Relaxed structures from a DFT study of Ni substituting for Si at the (011) twin boundary in C54 TiSi2

They can include metastable forms and reference structures, such as a clean host or a free molecule. Learned potentials proposed many of the starting structures, and made any amorphous part.

A slab (NiSi127Ti64), relaxed in r2SCAN with the first 40 atoms held:
192
Lattice="9.5577 5.9227 0 -9.5577 5.9227 0 0 0 36.36" pbc="T T F"
Si 0.636 0.672 14.702
Si -5.349 3.63 14.705
Si -0.57 3.63 14.705
Si 4.209 3.63 14.705
Si -4.143 6.595 14.702
Si 0.636 6.595 14.702
Si 5.415 6.595 14.702
Si -0.57 9.553 14.705
Si -2.964 2.669 15.547
Si 1.815 2.669 15.547
Si -6.527 5.633 15.548
Si -1.748 5.633 15.548
Si 3.031 5.633 15.548
Si 7.81 5.633 15.548
Si -2.964 8.592 15.547
Si 1.815 8.592 15.547
Ti -0.604 1.732 16.701
Ti -4.108 4.691 16.7
Ti 0.671 4.692 16.7
Ti 5.45 4.691 16.7
Ti -5.383 7.656 16.701
Ti -0.604 7.655 16.701
Ti 4.175 7.655 16.701
Ti 0.671 10.614 16.7
Si -2.963 2.673 17.856
Si 1.816 2.673 17.856
Si -6.526 5.635 17.856
Si -1.747 5.635 17.856
Si 3.032 5.635 17.856
Si 7.811 5.635 17.856
Si -2.963 8.596 17.856
Si 1.816 8.596 17.856
Si 0.637 0.671 18.694
Si -5.348 3.632 18.695
Si -0.569 3.632 18.695
Si 4.21 3.632 18.695
Si -4.142 6.594 18.694
Si 0.637 6.594 18.694
Si 5.416 6.594 18.694
Si -0.569 9.555 18.695
Si -0.214 3.077 6.499
Si 4.564 3.078 6.498
Si -0.214 9 6.499
Si 4.565 9.001 6.498
Si -5.431 5.34 6.906
Si -0.651 5.34 6.906
Si 4.128 5.341 6.906
Si -0.652 11.263 6.906
Ti -2.951 4.286 7.747
Ti 1.828 4.286 7.747
Ti 6.607 4.286 7.747
Ti 1.828 10.209 7.747
Ti -1.768 1.413 7.801
Ti -6.547 7.336 7.801
Ti -1.768 7.336 7.801
Ti 3.011 7.336 7.801
Si -8.89 6.335 8.734
Si -4.111 6.335 8.734
Si 0.668 6.335 8.734
Si 5.447 6.335 8.734
Si -5.333 3.397 8.818
Si -0.554 3.397 8.818
Si 4.225 3.397 8.818
Si -0.554 9.32 8.818
Si -2.967 2.441 9.727
Si 1.812 2.441 9.727
Si -6.502 5.354 9.725
Si -1.723 5.354 9.726
Si 3.055 5.354 9.726
Si 7.834 5.354 9.725
Si -2.967 8.364 9.727
Si 1.812 8.364 9.727
Ti -0.564 1.477 10.703
Ti -4.131 4.471 10.728
Ti 0.647 4.471 10.728
Ti 5.426 4.471 10.728
Ti -5.343 7.4 10.703
Ti -0.564 7.4 10.703
Ti 4.214 7.4 10.703
Ti 0.647 10.394 10.728
Si -1.753 3.527 11.686
Si 3.026 3.527 11.686
Si -7.726 6.507 11.668
Si -2.948 6.507 11.669
Si 1.831 6.507 11.668
Si 6.61 6.507 11.669
Si -1.752 9.45 11.686
Si 3.026 9.45 11.686
Si 0.621 2.518 12.719
Si -5.333 5.48 12.723
Si -0.555 5.48 12.723
Si 4.224 5.481 12.723
Si -4.157 8.44 12.718
Si 0.621 8.441 12.719
Si 5.4 8.441 12.718
Si -0.555 11.403 12.723
Ti -1.749 1.593 13.671
Ti -2.965 4.553 13.672
Ti 1.814 4.553 13.672
Ti 6.593 4.553 13.672
Ti -6.528 7.516 13.67
Ti -1.749 7.516 13.671
Ti 3.03 7.516 13.67
Ti 1.814 10.476 13.672
Ti -1.745 1.595 19.732
Ti -2.966 4.556 19.729
Ti 1.812 4.557 19.727
Ti 6.592 4.557 19.728
Ti -6.523 7.519 19.732
Ti -1.745 7.519 19.731
Ti 3.035 7.52 19.727
Ti 1.812 10.478 19.727
Si 0.621 2.529 20.683
Si -5.334 5.487 20.678
Si -0.557 5.49 20.681
Si 4.226 5.492 20.684
Si 5.403 8.443 20.678
Si -4.154 8.454 20.685
Si 0.62 8.456 20.684
Si -0.557 11.405 20.68
Si -1.752 3.54 21.727
Si 3.024 3.543 21.722
Si -7.738 6.495 21.72
Si -2.96 6.498 21.72
Si 1.818 6.505 21.715
Si 6.605 6.495 21.728
Si -1.76 9.469 21.732
Si 3.027 9.459 21.72
Ti -0.567 1.486 22.675
Ti -4.15 4.451 22.671
Ti 0.624 4.472 22.68
Ti 5.405 4.463 22.687
Ti -5.342 7.418 22.674
Ti -0.567 7.427 22.682
Ti 4.221 7.418 22.683
Ti 0.625 10.386 22.686
Si -2.953 2.411 23.627
Si 1.813 2.43 23.618
Si -6.532 5.371 23.626
Si -1.762 5.393 23.64
Si 3.001 5.407 23.631
Si 1.831 8.35 23.631
Si 7.794 5.372 23.667
Si -2.957 8.351 23.654
Si 0.641 0.462 24.652
Si -5.332 3.425 24.676
Si -0.56 3.435 24.667
Si 4.173 3.47 24.656
Si -4.144 6.355 24.661
Si 0.626 6.404 24.673
Si 5.419 6.37 24.692
Si -0.54 9.351 24.697
Ti -1.748 1.427 25.64
Ti -2.958 4.32 25.632
Ti 1.813 4.36 25.649
Ti -6.545 7.328 25.612
Ti 3.036 7.331 25.632
Ti 6.613 4.317 25.706
Ti -1.753 7.35 25.673
Ti 1.846 10.273 25.65
Si -4.302 8.166 26.422
Si 0.648 2.31 26.621
Si -5.343 5.287 26.633
Si -0.541 5.295 26.613
Si 4.197 5.3 26.648
Si 0.687 8.234 26.647
Si 5.432 8.225 26.655
Si -0.506 11.322 26.655
Si -2.795 6.008 27.52
Si -1.741 3.288 27.647
Si 3.028 3.283 27.616
Si -7.715 6.304 27.55
Si 1.843 6.275 27.558
Si 6.623 6.269 27.554
Si 3.07 9.175 27.62
Si -1.405 9.393 27.655
Ni -3.043 8.149 28.182
Ti 0.639 4.264 28.545
Ti -0.554 1.267 28.635
Ti -4.192 4.311 28.636
Ti 5.386 4.31 28.604
Ti -5.374 7.129 28.593
Ti 4.24 7.126 28.639
Ti 0.746 10.226 28.577
Ti -0.513 7.157 28.652
Si 1.766 2.328 29.502
Si 1.783 8.217 29.522
Si -3.039 2.355 29.552
Si -2.941 6.458 29.78
Si 2.148 5.947 29.878
Si -7.351 5.991 29.88
Si 6.865 6.02 29.887

A slab (NiSi127Ti64), relaxed in r2SCAN with the first 40 atoms held:
192
Lattice="9.5577 5.9227 0 -9.5577 5.9227 0 0 0 36.36" pbc="T T F"
Si 0.636 0.672 14.702
Si -5.349 3.63 14.705
Si -0.57 3.63 14.705
Si 4.209 3.63 14.705
Si -4.143 6.595 14.702
Si 0.636 6.595 14.702
Si 5.415 6.595 14.702
Si -0.57 9.553 14.705
Si -2.964 2.669 15.547
Si 1.815 2.669 15.547
Si -6.527 5.633 15.548
Si -1.748 5.633 15.548
Si 3.031 5.633 15.548
Si 7.81 5.633 15.548
Si -2.964 8.592 15.547
Si 1.815 8.592 15.547
Ti -0.604 1.732 16.701
Ti -4.108 4.691 16.7
Ti 0.671 4.692 16.7
Ti 5.45 4.691 16.7
Ti -5.383 7.656 16.701
Ti -0.604 7.655 16.701
Ti 4.175 7.655 16.701
Ti 0.671 10.614 16.7
Si -2.963 2.673 17.856
Si 1.816 2.673 17.856
Si -6.526 5.635 17.856
Si -1.747 5.635 17.856
Si 3.032 5.635 17.856
Si 7.811 5.635 17.856
Si -2.963 8.596 17.856
Si 1.816 8.596 17.856
Si 0.637 0.671 18.694
Si -5.348 3.632 18.695
Si -0.569 3.632 18.695
Si 4.21 3.632 18.695
Si -4.142 6.594 18.694
Si 0.637 6.594 18.694
Si 5.416 6.594 18.694
Si -0.569 9.555 18.695
Si -0.214 3.078 6.498
Si 4.566 3.078 6.498
Si -0.215 9.001 6.498
Si 4.565 9.001 6.498
Si -5.43 5.34 6.906
Si -0.651 5.34 6.906
Si 4.128 5.34 6.906
Si -0.651 11.263 6.906
Ti -2.95 4.286 7.746
Ti 1.829 4.286 7.746
Ti 6.608 4.286 7.747
Ti 1.829 10.209 7.746
Ti -1.767 1.413 7.801
Ti -6.546 7.336 7.801
Ti -1.767 7.336 7.801
Ti 3.012 7.336 7.801
Si -8.889 6.335 8.734
Si -4.11 6.335 8.734
Si 0.669 6.335 8.734
Si 5.447 6.335 8.734
Si -5.333 3.397 8.818
Si -0.554 3.397 8.818
Si 4.225 3.397 8.818
Si -0.554 9.319 8.818
Si -2.967 2.441 9.727
Si 1.812 2.441 9.727
Si -6.502 5.354 9.725
Si -1.723 5.354 9.726
Si 3.056 5.354 9.726
Si 7.835 5.354 9.726
Si -2.967 8.363 9.727
Si 1.812 8.363 9.727
Ti -0.564 1.477 10.704
Ti -4.131 4.471 10.728
Ti 0.648 4.471 10.728
Ti 5.427 4.471 10.728
Ti -5.343 7.4 10.703
Ti -0.564 7.4 10.703
Ti 4.215 7.4 10.703
Ti 0.648 10.394 10.728
Si -1.753 3.527 11.686
Si 3.026 3.527 11.686
Si -7.726 6.507 11.668
Si -2.947 6.507 11.668
Si 1.832 6.507 11.668
Si 6.61 6.507 11.668
Si -1.752 9.45 11.686
Si 3.026 9.45 11.686
Si 0.622 2.518 12.719
Si -5.333 5.481 12.723
Si -0.554 5.48 12.723
Si 4.224 5.48 12.723
Si -4.157 8.44 12.719
Si 0.622 8.44 12.719
Si 5.4 8.44 12.719
Si -0.554 11.403 12.723
Ti -1.749 1.593 13.67
Ti -2.965 4.554 13.672
Ti 1.814 4.554 13.672
Ti 6.593 4.554 13.672
Ti -6.528 7.516 13.67
Ti -1.749 7.516 13.671
Ti 3.03 7.516 13.671
Ti 1.814 10.476 13.672
Ti -1.744 1.593 19.727
Ti -2.967 4.557 19.726
Ti 1.814 4.556 19.729
Ti 6.592 4.556 19.728
Ti -6.524 7.519 19.728
Ti -1.745 7.518 19.729
Ti 3.034 7.516 19.729
Ti 1.812 10.479 19.729
Si 0.625 2.527 20.681
Si -5.334 5.49 20.68
Si -0.556 5.489 20.68
Si 4.225 5.486 20.682
Si -4.157 8.453 20.686
Si 0.621 8.451 20.685
Si 5.404 8.452 20.681
Si -0.556 11.41 20.683
Si -1.754 3.539 21.719
Si 3.021 3.54 21.731
Si -7.734 6.499 21.723
Si -2.959 6.499 21.721
Si 1.821 6.502 21.729
Si 6.602 6.496 21.718
Si -1.757 9.46 21.727
Si 3.024 9.464 21.723
Ti -0.556 1.498 22.676
Ti -4.151 4.459 22.673
Ti 0.631 4.46 22.677
Ti 5.406 4.462 22.688
Ti -5.338 7.425 22.687
Ti -0.566 7.417 22.684
Ti 4.216 7.425 22.678
Ti 0.627 10.382 22.682
Si -2.954 2.425 23.625
Si 1.825 2.419 23.645
Si -6.535 5.385 23.638
Si -1.758 5.366 23.624
Si 3.022 5.381 23.644
Si 7.802 5.394 23.637
Si -2.953 8.347 23.64
Si 1.824 8.345 23.633
Si 0.623 0.45 24.681
Si -5.336 3.441 24.676
Si -0.546 3.437 24.673
Si 4.235 3.437 24.707
Si -4.15 6.377 24.674
Si 0.636 6.389 24.678
Si 5.409 6.397 24.663
Si -0.581 9.356 24.694
Ti -1.741 1.43 25.62
Ti -2.952 4.335 25.649
Ti 6.601 4.379 25.641
Ti -6.514 7.324 25.637
Ti -1.745 7.286 25.599
Ti 3.025 7.35 25.638
Ti 1.825 10.249 25.63
Ti 1.832 4.345 25.664
Si 0.675 2.292 26.625
Si -5.359 5.307 26.642
Si -0.563 5.284 26.633
Si 4.213 5.315 26.636
Si 5.436 8.219 26.634
Si -0.641 11.189 26.618
Si -3.993 8.239 26.705
Si 0.521 8.299 26.715
Si -7.755 6.23 27.531
Si -2.925 6.196 27.538
Si 1.802 6.293 27.532
Si 6.644 6.266 27.535
Si -1.727 3.284 27.636
Si 3.09 3.276 27.621
Ni -1.623 9.165 27.647
Si 3.021 9.216 27.625
Ti 0.659 4.246 28.549
Ti 5.452 4.292 28.543
Ti -0.545 1.258 28.609
Ti -4.185 4.25 28.567
Ti -5.318 7.139 28.623
Ti 4.185 7.177 28.606
Ti 0.481 10.21 28.614
Ti -0.526 7.011 28.702
Si -2.893 8.173 29.222
Si 1.793 2.247 29.46
Si -3.044 2.262 29.465
Si 1.719 8.224 29.453
Si -7.339 5.877 29.827
Si 7.034 5.92 29.845
Si -2.651 5.92 29.871
Si 2.139 5.962 29.855
